Relaxed surfaces of RbSc7Ta2O2B16 (P-6m2)

Miller indices refer to the conventional cell with roughly a = 3.1 Å, c = 34.3 Å. A slab's termination, or an adsorbate's site, needn't be the most stable one. Unless it was free, the lattice is the bulk crystal's, which may come from another functional.

A (0001) slab (32 B, 4 O, 2 Rb, 14 Sc and 4 Ta atoms), relaxed in r2SCAN+rVV10 with the first 46 atoms held:
56
Lattice="3.1185 0 0 0 5.4013 0 0 0 50.1944" pbc="T T F"
B 1.559 0.9 12.959
B 0 1.8 13.015
B 0 3.601 12.959
B 1.559 4.501 13.015
Sc 0 0 14.737
Sc 1.559 2.701 14.737
B 1.559 0.9 16.488
B 0 1.8 16.488
B 0 3.601 16.488
B 1.559 4.501 16.488
Ta 0 0 18.154
Ta 1.559 2.701 18.154
B 1.559 0.9 19.825
B 0 1.8 19.827
B 0 3.601 19.825
B 1.559 4.501 19.827
Sc 0 0 21.567
Sc 1.559 2.701 21.567
B 1.559 0.9 23.337
B 0 1.8 23.336
B 0 3.601 23.337
B 1.559 4.501 23.336
Sc 0 0 25.097
Sc 1.559 2.701 25.097
B 1.559 0.9 26.858
B 0 1.8 26.858
B 0 3.601 26.858
B 1.559 4.501 26.858
Sc 0 0 28.627
Sc 1.559 2.701 28.627
B 1.559 0.9 30.37
B 0 1.8 30.368
B 0 3.601 30.37
B 1.559 4.501 30.368
Ta 0 0 32.04
Ta 1.559 2.701 32.04
B 1.559 0.9 33.706
B 0 1.8 33.707
B 0 3.601 33.706
B 1.559 4.501 33.707
Sc 0 0 35.458
Sc 1.559 2.701 35.458
B 1.559 0.9 37.236
B 0 1.8 37.179
B 0 3.601 37.236
B 1.559 4.501 37.179
Rb 1.559 0.83 8.011
O 0 1.77 10.084
O 1.559 4.53 10.137
Sc 1.559 2.712 11.08
Sc 0 5.394 11.159
Sc 1.559 2.693 39.035
Sc 0 0.011 39.115
O 0 1.83 40.057
O 1.559 4.471 40.11
Rb 0 3.531 42.183

A (10-15) slab (80 B, 10 O, 5 Rb, 35 Sc and 10 Ta atoms), relaxed in r2SCAN+rVV10 with the first 47 atoms held:
140
Lattice="3.1185 0 0 1.5592 36.8571 0 0 0 28.3632" pbc="T T F"
O 3.118 14.627 11.913
Rb 1.559 12.327 11.975
B 3.118 21.261 12.59
B 1.559 28.623 12.586
B 3.118 6.677 12.653
B 3.118 36.156 12.65
Sc 1.559 4.693 12.839
Sc 1.559 19.301 12.786
Sc 3.118 26.646 12.776
Sc 1.559 34.205 12.85
O 1.559 9.697 12.875
B 3.118 2.734 13.035
B 3.118 17.37 12.993
B 1.559 24.697 12.976
B 3.118 32.229 13.039
B 1.559 16.987 13.81
B 3.118 24.365 13.813
B 1.559 2.404 13.873
B 1.559 31.899 13.876
Sc 3.118 14.99 13.991
Ta 1.559 22.481 14.038
Ta 3.118 0.523 14.1
Sc 1.559 8.015 14.147
Sc 3.118 29.931 14.069
B 3.118 5.965 14.307
B 3.118 20.601 14.265
B 1.559 27.963 14.262
B 3.118 35.494 14.325
O 1.559 13.637 14.426
Rb 3.118 11.338 14.488
B 1.559 20.271 15.103
B 3.118 27.633 15.099
B 1.559 5.688 15.166
B 1.559 35.167 15.163
Sc 3.118 18.312 15.299
Sc 1.559 25.657 15.289
Sc 3.118 3.704 15.352
O 3.118 8.708 15.387
Sc 3.118 33.216 15.362
B 1.559 1.744 15.548
B 1.559 16.38 15.506
B 3.118 23.708 15.489
B 1.559 31.24 15.552
B 3.118 15.998 16.323
B 1.559 23.376 16.325
B 3.118 1.414 16.386
B 3.118 30.91 16.389
B 3.118 19.077 8.217
B 1.559 26.351 8.181
B 3.118 4.41 8.253
B 3.118 34.007 8.288
B 1.559 4.219 8.726
B 1.559 18.942 8.685
B 3.118 26.17 8.655
B 1.559 33.833 8.714
Rb 3.118 13.42 8.8
Sc 3.118 31.714 8.942
Sc 3.118 16.899 9.049
Sc 1.559 9.832 9.079
Ta 3.118 2.394 9.239
Ta 1.559 24.349 9.178
O 1.559 15.605 9.251
B 1.559 0.7 9.435
B 3.118 22.654 9.372
B 1.559 30.01 9.448
B 3.118 8.015 9.452
B 3.118 0.284 10.127
B 1.559 7.693 10.139
B 1.559 22.245 10.064
B 3.118 29.625 10.099
O 3.118 10.745 10.185
Sc 1.559 27.665 10.208
Sc 3.118 5.709 10.28
Sc 3.118 20.331 10.251
Sc 3.118 35.229 10.317
B 1.559 3.707 10.538
B 1.559 18.364 10.474
B 3.118 25.674 10.475
B 1.559 33.184 10.494
B 3.118 17.948 11.266
B 1.559 25.335 11.306
B 3.118 32.889 11.32
B 3.118 3.376 11.368
Sc 1.559 15.963 11.479
Ta 3.118 23.466 11.604
Sc 1.559 30.935 11.6
Ta 1.559 1.502 11.666
Sc 3.118 9.018 11.657
B 1.559 6.939 11.808
B 1.559 21.594 11.767
B 3.118 28.922 11.766
B 1.559 36.485 11.822
Ta 3.118 21.503 16.541
Sc 1.559 13.989 16.566
Sc 1.559 28.943 16.605
Ta 3.118 36.389 16.597
Sc 3.118 7.059 16.772
B 1.559 19.633 16.768
B 3.118 27.001 16.808
B 1.559 34.517 16.829
B 1.559 4.984 16.854
O 3.118 12.673 17.066
Rb 1.559 10.275 17.276
B 3.118 19.296 17.572
B 1.559 26.684 17.644
B 3.118 34.178 17.633
B 3.118 4.686 17.687
Sc 1.559 2.669 17.807
Sc 1.559 17.335 17.766
Sc 3.118 24.65 17.76
Sc 1.559 32.22 17.825
O 1.559 7.692 17.931
B 1.559 22.722 18.017
B 3.118 0.742 18.071
B 3.118 15.425 18.07
B 3.118 30.257 18.096
B 1.559 15.116 18.839
B 3.118 22.349 18.813
B 1.559 0.372 18.872
Ta 1.559 20.484 18.934
B 1.559 29.966 18.9
Ta 1.559 35.365 18.99
Sc 3.118 12.991 19.163
Sc 3.118 27.946 19.177
B 3.118 3.914 19.345
B 3.118 18.719 19.319
B 1.559 25.936 19.319
B 3.118 33.592 19.39
Sc 1.559 6.106 19.466
O 1.559 11.808 19.591
B 1.559 3.495 20.003
B 1.559 18.339 19.965
B 3.118 25.497 19.97
B 1.559 33.194 20.029
O 3.118 6.885 20.332
Sc 3.118 16.477 20.3
Sc 1.559 23.727 20.305
Sc 3.118 1.742 20.364
Sc 3.118 31.332 20.36
Rb 3.118 9.452 20.492

A (10-16) slab (80 B, 10 O, 5 Rb, 35 Sc and 10 Ta atoms), relaxed in r2SCAN+rVV10 with the first 70 atoms held:
140
Lattice="3.1185 0 0 0 37.9299 0 0 0 30.4185" pbc="T T F"
O 1.559 13.205 12.219
B 0 36.445 12.248
Sc 1.559 34.469 12.309
B 0 32.492 12.371
B 1.559 5.861 12.732
B 0 24.762 12.701
Ta 0 3.97 12.834
B 0 20.853 12.845
Sc 1.559 22.794 12.767
B 1.559 2.073 12.933
Sc 0 30.123 13.243
B 1.559 32.108 13.185
B 1.559 28.165 13.314
B 0 9.386 13.401
Sc 1.559 11.442 13.377
B 1.559 20.417 13.635
B 0 1.691 13.748
Sc 0 18.412 13.684
Sc 1.559 37.66 13.818
Rb 0 14.735 13.937
B 0 35.676 13.876
O 1.559 17.033 14.028
B 0 27.778 14.127
B 1.559 9.052 14.239
Ta 1.559 25.884 14.227
Sc 0 7.06 14.294
B 0 23.992 14.329
B 1.559 5.092 14.36
O 0 12.051 14.661
B 1.559 35.291 14.689
B 1.559 31.338 14.813
Sc 0 33.315 14.751
B 1.559 23.608 15.143
B 0 4.707 15.173
Sc 0 21.64 15.209
Ta 1.559 2.816 15.275
B 1.559 19.699 15.287
B 0 0.919 15.375
B 0 30.954 15.627
Sc 1.559 28.969 15.685
B 1.559 8.232 15.843
Sc 0 10.288 15.819
B 0 27.011 15.755
Sc 1.559 17.258 16.125
B 0 19.263 16.077
B 1.559 0.537 16.19
B 1.559 34.522 16.317
Sc 0 36.507 16.259
Rb 1.559 13.581 16.379
O 0 15.88 16.47
B 1.559 26.625 16.568
Sc 1.559 5.906 16.736
B 0 7.898 16.681
Ta 0 24.73 16.669
B 0 3.939 16.801
B 1.559 22.838 16.771
O 1.559 10.897 17.103
B 0 34.138 17.131
Sc 1.559 32.161 17.193
B 0 30.184 17.255
B 1.559 3.554 17.615
B 0 22.454 17.585
Ta 0 1.662 17.717
B 0 18.545 17.729
Sc 1.559 20.486 17.651
B 1.559 37.695 17.817
Sc 0 27.816 18.127
B 1.559 29.8 18.069
B 1.559 25.858 18.197
Sc 1.559 9.134 18.261
B 1.559 4.445 8.159
Ta 0 6.13 8.181
Sc 1.559 13.439 8.361
B 0 11.636 8.646
B 0 3.961 8.811
Sc 1.559 1.965 8.877
B 0 0.136 9.183
B 1.559 11.285 9.334
Sc 0 9.315 9.392
B 1.559 7.341 9.496
O 0 14.247 9.511
Sc 0 35.603 9.773
B 1.559 37.618 9.789
B 1.559 33.737 10.091
B 0 6.991 10.316
Sc 0 23.91 10.33
B 0 3.2 10.486
Ta 1.559 5.097 10.461
B 1.559 22.102 10.525
Sc 1.559 31.265 10.74
B 0 33.282 10.698
Sc 0 12.596 10.94
Rb 1.559 16.105 10.913
B 1.559 10.492 10.959
B 0 29.289 10.997
B 0 21.652 11.191
B 1.559 2.819 11.294
Sc 1.559 19.695 11.276
Sc 0 0.878 11.417
B 1.559 36.788 11.43
O 0 18.358 11.455
B 1.559 28.865 11.594
Sc 1.559 8.199 11.848
B 0 10.172 11.786
B 0 6.243 11.947
B 1.559 25.174 11.908
Ta 0 27.065 11.911
B 0 7.045 18.282
B 1.559 18.134 18.491
B 0 37.305 18.491
Sc 0 15.999 18.558
B 0 33.338 18.799
Sc 1.559 35.364 18.756
B 1.559 6.619 18.956
O 1.559 14.702 18.954
Ta 1.559 23.616 19.043
B 0 25.494 19.01
Sc 0 4.857 19.25
B 0 21.731 19.21
B 1.559 2.744 19.293
Rb 0 12.247 19.379
B 1.559 32.884 19.41
O 0 9.6 19.488
B 1.559 29.004 19.716
Sc 0 31.017 19.726
B 0 2.517 19.763
B 1.559 21.347 20.017
Sc 0 19.377 20.149
B 1.559 17.388 20.223
B 0 28.565 20.344
B 0 17.034 20.691
B 0 24.775 20.679
Sc 1.559 26.749 20.656
Sc 1.559 14.978 21.115
B 1.559 24.304 21.324
Rb 1.559 8.385 21.386
Ta 0 22.594 21.397
O 0 13.913 21.506
B 1.559 20.74 21.789
B 0 20.539 22.261

A (10-14) slab (64 B, 8 O, 4 Rb, 28 Sc and 8 Ta atoms), relaxed in r2SCAN+rVV10 with the first 48 atoms held:
112
Lattice="3.1185 0 0 0 35.9556 0 0 0 28.0654" pbc="T T F"
B 0 32.113 11.848
B 1.559 35.742 12.047
O 1.559 18.104 12.154
Sc 1.559 30.154 12.175
Sc 1.559 12.476 12.269
B 1.559 6.859 12.388
Rb 0 15.814 12.377
B 1.559 24.769 12.366
B 0 28.224 12.511
B 0 10.442 12.572
Ta 0 4.999 12.746
Sc 0 22.828 12.699
B 0 35.471 12.906
B 1.559 20.916 13.04
B 1.559 3.134 13.102
Sc 1.559 33.521 13.236
B 1.559 10.225 13.448
B 1.559 27.951 13.369
O 0 13.254 13.458
B 0 31.571 13.565
Ta 0 26.088 13.726
Sc 0 8.259 13.773
B 0 20.591 13.882
B 0 2.865 13.961
B 1.559 6.319 14.105
B 1.559 24.228 14.083
Sc 1.559 18.611 14.202
Sc 1.559 0.933 14.296
B 1.559 31.301 14.424
B 0 34.931 14.623
O 0 17.292 14.73
Sc 0 11.664 14.845
Sc 0 29.343 14.751
B 0 23.958 14.942
B 0 6.048 14.964
Rb 1.559 15.003 14.953
B 1.559 9.63 15.148
B 1.559 27.413 15.087
Ta 1.559 4.188 15.322
Sc 1.559 22.017 15.275
B 1.559 34.66 15.482
B 0 20.104 15.616
B 0 2.322 15.678
Sc 0 32.71 15.812
B 0 27.14 15.945
B 0 9.414 16.024
O 1.559 12.442 16.034
B 1.559 30.76 16.141
B 1.559 4.753 8.31
B 0 4.613 8.798
Sc 1.559 2.469 9.093
B 0 0.698 9.645
Sc 0 13.103 9.671
B 1.559 11.3 10.113
Sc 1.559 23.53 10.121
B 1.559 28.751 10.19
B 1.559 0.347 10.309
Ta 1.559 5.748 10.31
B 0 3.917 10.53
B 0 21.771 10.581
Sc 0 34.29 10.585
O 1.559 13.993 10.725
B 0 28.599 10.684
B 0 11.023 10.84
Sc 1.559 9.081 11.196
B 1.559 32.482 11.166
B 1.559 21.418 11.292
Ta 1.559 26.832 11.293
B 1.559 3.67 11.384
B 0 7.12 11.548
B 0 25 11.522
Sc 0 19.457 11.698
Sc 0 1.746 11.759
Sc 1.559 7.431 16.298
Ta 1.559 25.297 16.257
B 1.559 19.788 16.436
B 1.559 2.057 16.521
B 0 5.51 16.681
B 0 23.43 16.667
Sc 0 17.729 16.773
Sc 0 0.064 16.895
B 0 30.522 17.005
O 1.559 16.437 17.318
Sc 1.559 28.534 17.265
B 1.559 34.083 17.254
B 1.559 5.263 17.536
B 1.559 23.149 17.512
Rb 0 14.15 17.605
B 0 8.804 17.736
Sc 1.559 10.925 17.661
B 0 26.638 17.662
Ta 0 3.429 17.758
Sc 0 21.172 17.93
B 0 33.714 17.921
B 1.559 19.215 18.26
B 1.559 8.467 18.416
B 1.559 26.361 18.473
Sc 1.559 31.908 18.478
O 0 11.778 18.651
Ta 0 24.55 18.72
B 0 29.904 18.727
B 0 18.864 18.823
Sc 0 6.718 18.968
B 1.559 4.572 19.27
B 1.559 22.787 19.344
Sc 1.559 16.849 19.381
B 1.559 29.514 19.414
B 0 4.431 19.755
B 0 22.643 19.846
O 0 15.663 19.895
Sc 0 27.799 19.891
Rb 1.559 13.229 20.546

A (10-13) slab (64 B, 8 O, 4 Rb, 28 Sc and 8 Ta atoms), relaxed in r2SCAN+rVV10 with the first 59 atoms held:
112
Lattice="3.1185 0 0 1.5592 35.2385 0 0 0 30.0201" pbc="T T F"
B 1.559 7.344 12.222
B 1.559 0.265 12.4
B 1.559 31.869 12.466
B 1.559 24.79 12.644
Ta 3.118 5.515 12.715
B 3.118 21.148 12.708
O 3.118 13.799 12.822
Sc 3.118 29.94 12.935
B 1.559 10.778 13.034
B 1.559 3.68 13.207
Sc 1.559 19.197 13.172
B 3.118 0.058 13.276
B 1.559 28.04 13.411
Sc 3.118 8.841 13.501
B 3.118 24.583 13.52
Sc 3.118 33.376 13.747
O 3.118 17.92 13.796
B 1.559 6.93 13.974
Sc 1.559 22.672 13.993
B 3.118 3.475 14.083
Rb 1.559 15.653 14.185
B 1.559 31.455 14.218
Sc 3.118 12.316 14.322
B 3.118 27.83 14.287
B 3.118 20.789 14.474
Sc 1.559 1.573 14.559
B 1.559 10.309 14.773
Ta 1.559 25.998 14.779
B 3.118 6.723 14.85
B 1.559 34.882 15.028
B 3.118 31.248 15.095
Ta 1.559 4.894 15.343
B 1.559 20.527 15.337
B 3.118 24.169 15.272
O 1.559 13.179 15.451
Sc 1.559 29.319 15.564
B 3.118 10.157 15.662
B 3.118 3.059 15.835
Sc 3.118 18.576 15.801
B 3.118 34.675 15.904
B 3.118 27.419 16.04
Sc 1.559 8.22 16.129
B 1.559 23.962 16.148
O 1.559 17.299 16.424
Sc 1.559 32.755 16.375
B 3.118 6.309 16.603
Sc 3.118 22.051 16.622
B 1.559 2.855 16.712
Rb 3.118 15.032 16.813
B 3.118 30.834 16.847
B 1.559 27.209 16.915
Sc 1.559 11.695 16.95
B 1.559 20.169 17.102
Sc 3.118 0.952 17.187
B 3.118 9.688 17.401
Ta 3.118 25.377 17.407
B 1.559 6.102 17.479
B 1.559 30.627 17.723
B 3.118 34.262 17.656
B 1.559 4.958 8.305
B 3.118 4.844 8.806
Sc 1.559 2.736 9.256
B 3.118 1.003 9.936
Ta 1.559 6.092 10.22
B 1.559 0.702 10.623
B 3.118 4.28 10.582
Sc 1.559 9.469 10.935
Sc 1.559 33.952 11.049
B 3.118 28.406 11.057
B 3.118 7.558 11.366
Sc 3.118 23.17 11.375
B 1.559 4.098 11.453
B 1.559 28.289 11.563
Sc 1.559 12.868 11.828
B 3.118 32.187 11.76
Sc 3.118 2.201 11.969
B 1.559 21.454 11.965
B 3.118 10.905 12.154
Ta 3.118 26.572 12.296
Ta 3.118 4.292 17.816
B 3.118 19.92 17.944
B 1.559 23.556 17.915
O 3.118 12.555 18.074
Sc 3.118 28.694 18.135
B 1.559 9.562 18.285
Sc 1.559 17.912 18.43
B 1.559 33.94 18.375
B 1.559 26.833 18.676
Sc 3.118 7.539 18.759
B 3.118 23.34 18.782
O 3.118 16.674 19.08
Sc 3.118 32.171 19.074
B 1.559 5.494 19.244
Sc 1.559 21.408 19.328
Rb 1.559 14.491 19.512
B 3.118 26.623 19.511
B 1.559 30.174 19.488
B 3.118 5.38 19.753
Sc 3.118 11.372 19.836
B 3.118 19.499 19.8
Ta 1.559 24.829 19.893
B 1.559 9.16 20.111
B 3.118 29.844 20.203
B 1.559 19.191 20.397
B 3.118 9.072 20.535
B 3.118 23.111 20.635
O 1.559 12.25 20.77
Sc 1.559 28.166 20.811
Sc 3.118 17.268 21.109
B 1.559 22.999 21.143
O 1.559 16.111 21.717
Rb 3.118 13.858 22.577

A (10-12) slab (64 B, 8 O, 4 Rb, 28 Sc and 8 Ta atoms), relaxed in r2SCAN+rVV10 with the first 51 atoms held:
112
Lattice="3.1185 0 0 0 34.7171 0 0 0 29.3082" pbc="T T F"
B 1.559 31.997 12.192
B 0 28.388 12.535
B 1.559 11.29 12.576
Sc 1.559 23.222 12.632
B 1.559 0.759 12.74
Ta 0 6.018 12.657
O 0 18.47 12.795
B 0 31.857 13.081
Sc 0 9.394 13.188
Ta 1.559 26.598 13.164
B 1.559 4.226 13.286
B 0 21.382 13.254
Rb 1.559 16.238 13.355
B 0 0.619 13.629
Sc 0 12.921 13.744
Sc 1.559 29.969 13.695
B 1.559 7.524 13.805
B 0 24.812 13.794
B 1.559 21.186 14.134
B 0 4.088 14.175
Sc 1.559 33.457 14.244
B 1.559 10.954 14.345
B 0 28.11 14.313
B 0 7.384 14.694
Sc 0 19.275 14.745
B 1.559 24.672 14.683
Sc 1.559 2.227 14.793
O 1.559 13.867 14.804
B 0 31.577 14.859
B 0 10.87 15.243
B 1.559 27.968 15.202
Ta 1.559 5.598 15.324
Sc 0 22.802 15.3
B 0 0.339 15.407
O 1.559 18.049 15.463
B 1.559 31.437 15.749
Ta 0 26.178 15.832
Sc 1.559 8.974 15.856
B 1.559 20.962 15.921
B 0 3.806 15.953
Rb 0 15.818 16.023
B 1.559 0.199 16.297
Sc 1.559 12.501 16.411
Sc 0 29.549 16.363
B 0 7.104 16.473
B 1.559 24.392 16.462
B 1.559 3.668 16.843
B 0 20.766 16.802
Sc 0 33.036 16.912
B 0 10.534 17.013
B 1.559 27.69 16.981
B 1.559 5.139 8.299
B 0 5.062 8.808
B 0 28.76 9.29
Sc 1.559 2.99 9.413
B 1.559 28.69 9.802
Sc 0 23.526 9.971
Ta 1.559 6.41 10.127
B 0 1.327 10.222
B 0 4.632 10.624
Sc 1.559 9.815 10.575
Ta 0 26.997 10.638
B 1.559 21.86 10.695
B 1.559 1.07 10.934
Sc 0 30.429 11.009
Sc 1.559 13.206 11.144
B 1.559 25.204 11.133
B 0 7.952 11.157
B 1.559 4.513 11.505
B 0 21.618 11.452
Sc 0 33.877 11.526
B 0 11.309 11.688
B 1.559 28.554 11.653
B 1.559 7.829 12.024
O 0 14.207 11.975
B 0 25.063 11.991
Sc 1.559 19.739 12.14
Sc 0 2.667 12.165
B 1.559 6.964 17.35
B 0 24.238 17.348
Sc 1.559 18.807 17.419
Sc 0 1.78 17.482
O 0 13.444 17.464
B 1.559 31.154 17.57
Ta 0 5.184 17.837
B 0 27.554 17.835
B 1.559 10.475 17.904
Sc 1.559 22.351 18.04
B 1.559 34.644 18.094
O 0 17.62 18.16
Ta 1.559 25.793 18.338
B 0 31.027 18.441
Sc 0 8.493 18.527
B 0 20.489 18.667
Rb 1.559 15.478 18.758
B 0 34.398 18.819
Sc 1.559 29.072 19.013
B 1.559 6.49 19.166
B 0 24.142 19.216
Sc 0 12.393 19.311
B 1.559 20.23 19.289
Sc 1.559 32.789 19.645
B 0 6.416 19.682
B 1.559 24.052 19.727
B 1.559 10.209 19.755
Sc 0 18.365 20.14
B 0 10.153 20.185
O 1.559 13.339 20.175
B 0 30.732 20.311
O 1.559 17.258 20.832
B 1.559 30.667 20.754
Rb 0 15.076 21.866

A (10-11) slab (64 B, 8 O, 4 Rb, 28 Sc and 8 Ta atoms), relaxed in r2SCAN+rVV10 with the first 52 atoms held:
112
Lattice="3.1185 0 0 1.5592 34.4006 0 0 0 29.3267" pbc="T T F"
O 1.559 14.489 12.236
Ta 3.118 26.843 12.306
B 3.118 4.691 12.367
B 3.118 8.017 12.629
O 1.559 18.71 12.568
Sc 3.118 30.245 12.574
B 1.559 21.649 12.8
B 3.118 11.536 12.906
Sc 3.118 33.765 12.851
Sc 1.559 2.883 13.128
B 1.559 25.111 13.073
Rb 3.118 16.529 13.3
B 1.559 28.44 13.335
Ta 1.559 6.285 13.396
B 1.559 31.938 13.61
Sc 1.559 9.693 13.664
B 3.118 21.522 13.693
B 3.118 1.049 13.887
Sc 1.559 13.252 13.945
B 3.118 25.041 13.97
B 3.118 4.547 14.162
B 3.118 28.367 14.232
B 3.118 7.876 14.424
Sc 1.559 19.665 14.45
B 3.118 31.868 14.508
B 3.118 11.338 14.697
Sc 1.559 23.224 14.73
B 1.559 0.978 14.784
O 3.118 14.277 14.928
Ta 1.559 26.631 14.998
B 1.559 4.479 15.06
B 1.559 7.805 15.322
O 3.118 18.498 15.261
Sc 1.559 30.033 15.266
B 3.118 21.437 15.492
Sc 1.559 33.552 15.543
B 1.559 11.324 15.599
Sc 3.118 2.671 15.82
B 3.118 24.899 15.765
Rb 1.559 16.317 15.992
B 3.118 28.228 16.027
Ta 3.118 6.073 16.088
B 3.118 31.726 16.303
Sc 3.118 9.481 16.357
B 1.559 21.31 16.385
B 1.559 0.837 16.579
Sc 3.118 13.04 16.637
B 1.559 24.829 16.662
B 1.559 4.335 16.855
B 1.559 28.155 16.924
B 1.559 7.664 17.117
Sc 3.118 19.453 17.142
B 1.559 28.708 8.28
B 3.118 28.671 8.793
B 3.118 5.051 9.125
Sc 1.559 23.543 9.379
B 1.559 5.019 9.639
Ta 1.559 27.047 9.757
Sc 1.559 30.498 9.866
B 3.118 21.95 10.235
Sc 1.559 33.971 10.212
Sc 3.118 3.049 10.414
B 3.118 25.299 10.399
B 3.118 28.679 10.648
Ta 3.118 6.47 10.844
B 3.118 32.18 10.944
Sc 3.118 9.92 11.034
B 1.559 21.76 10.998
B 1.559 1.227 11.217
B 1.559 25.226 11.263
Sc 3.118 13.418 11.397
B 1.559 4.729 11.471
B 1.559 28.578 11.539
B 1.559 8.098 11.752
Sc 3.118 19.924 11.82
B 1.559 32.089 11.805
B 1.559 11.527 12.018
B 3.118 1.181 12.081
Sc 3.118 23.46 12.085
B 1.559 31.635 17.197
B 1.559 11.133 17.432
B 3.118 0.793 17.477
Sc 3.118 22.998 17.493
Ta 3.118 26.442 17.528
O 1.559 14.063 17.618
B 3.118 4.282 17.707
Sc 3.118 29.74 17.927
B 3.118 7.601 18.006
O 1.559 18.309 17.979
Sc 3.118 33.343 18.232
B 3.118 11.138 18.303
B 1.559 21.203 18.272
Sc 1.559 2.555 18.49
B 1.559 24.867 18.534
Ta 1.559 5.86 18.62
Rb 3.118 16.209 18.738
B 3.118 20.995 18.91
Sc 1.559 9.206 19.073
B 3.118 24.815 19.051
B 1.559 31.429 19.086
B 3.118 0.704 19.374
Sc 1.559 13.167 19.542
B 3.118 31.4 19.562
B 1.559 0.658 19.847
B 3.118 7.262 19.849
Sc 1.559 19.187 19.889
B 3.118 11.019 20.172
O 3.118 14.182 20.321
B 1.559 7.221 20.371
B 1.559 10.999 20.6
O 3.118 18.139 20.666
Rb 1.559 16.048 21.874

A (10-10) slab (64 B, 8 O, 4 Rb, 28 Sc and 8 Ta atoms), relaxed in r2SCAN+rVV10 with the first 56 atoms held:
112
Lattice="3.1185 0 0 0 34.2944 0 0 0 27.6029" pbc="T T F"
B 1.559 1.761 11.551
B 1.559 5.273 11.551
B 1.559 8.609 11.551
B 1.559 12.138 11.551
Rb 1.559 17.147 11.551
B 1.559 22.156 11.551
B 1.559 25.685 11.551
B 1.559 29.022 11.551
B 1.559 32.534 11.551
Sc 0 0 12.451
Sc 0 3.53 12.451
Ta 0 6.943 12.451
Sc 0 10.361 12.451
Sc 0 13.931 12.451
Sc 0 20.364 12.451
Sc 0 23.934 12.451
Ta 0 27.352 12.451
Sc 0 30.764 12.451
B 1.559 1.761 13.351
B 1.559 5.27 13.351
B 1.559 8.61 13.351
B 1.559 12.082 13.351
O 1.559 15.03 13.351
O 1.559 19.264 13.351
B 1.559 22.212 13.351
B 1.559 25.685 13.351
B 1.559 29.024 13.351
B 1.559 32.533 13.351
B 0 1.761 14.252
B 0 5.273 14.252
B 0 8.609 14.252
B 0 12.138 14.252
Rb 0 17.147 14.252
B 0 22.156 14.252
B 0 25.685 14.252
B 0 29.022 14.252
B 0 32.534 14.252
Sc 1.559 0 15.152
Sc 1.559 3.53 15.152
Ta 1.559 6.943 15.152
Sc 1.559 10.361 15.152
Sc 1.559 13.931 15.152
Sc 1.559 20.364 15.152
Sc 1.559 23.934 15.152
Ta 1.559 27.352 15.152
Sc 1.559 30.764 15.152
B 0 1.761 16.052
B 0 5.27 16.052
B 0 8.61 16.052
B 0 12.082 16.052
O 0 15.03 16.052
O 0 19.264 16.052
B 0 22.212 16.052
B 0 25.685 16.052
B 0 29.024 16.052
B 0 32.533 16.052
B 1.559 5.375 8.29
B 1.559 28.92 8.29
B 0 5.382 8.805
B 0 28.912 8.805
Sc 1.559 3.481 9.734
Sc 1.559 30.813 9.734
Sc 1.559 0 9.813
Sc 1.559 10.362 9.81
Sc 1.559 13.814 9.841
Sc 1.559 20.481 9.841
Sc 1.559 23.933 9.81
Ta 1.559 6.924 9.892
Ta 1.559 27.37 9.892
O 0 14.936 10.512
O 0 19.359 10.512
B 0 1.732 10.681
B 0 5.239 10.655
B 0 8.613 10.672
B 0 12.021 10.671
B 0 22.273 10.671
B 0 25.681 10.672
B 0 29.055 10.655
B 0 32.563 10.681
B 1.559 5.283 16.906
B 1.559 8.611 16.941
B 1.559 12.153 16.941
Rb 1.559 17.147 16.941
B 1.559 22.141 16.941
B 1.559 25.683 16.941
B 1.559 29.011 16.906
B 1.559 1.787 16.952
B 1.559 32.508 16.952
Ta 0 6.927 17.692
Ta 0 27.367 17.692
Sc 0 3.623 17.822
Sc 0 30.671 17.822
Sc 0 0 17.85
Sc 0 10.293 17.863
Sc 0 24.001 17.863
Sc 0 14.234 18.022
Sc 0 20.061 18.022
O 1.559 15.286 18.729
O 1.559 19.008 18.729
B 1.559 1.848 18.849
B 1.559 8.421 18.805
B 1.559 12.162 18.819
B 1.559 22.132 18.819
B 1.559 25.873 18.805
B 1.559 32.447 18.849
B 0 1.84 19.324
B 0 8.428 19.328
B 0 12.17 19.257
B 0 22.124 19.257
B 0 25.867 19.328
B 0 32.455 19.324
Rb 0 17.147 20.201
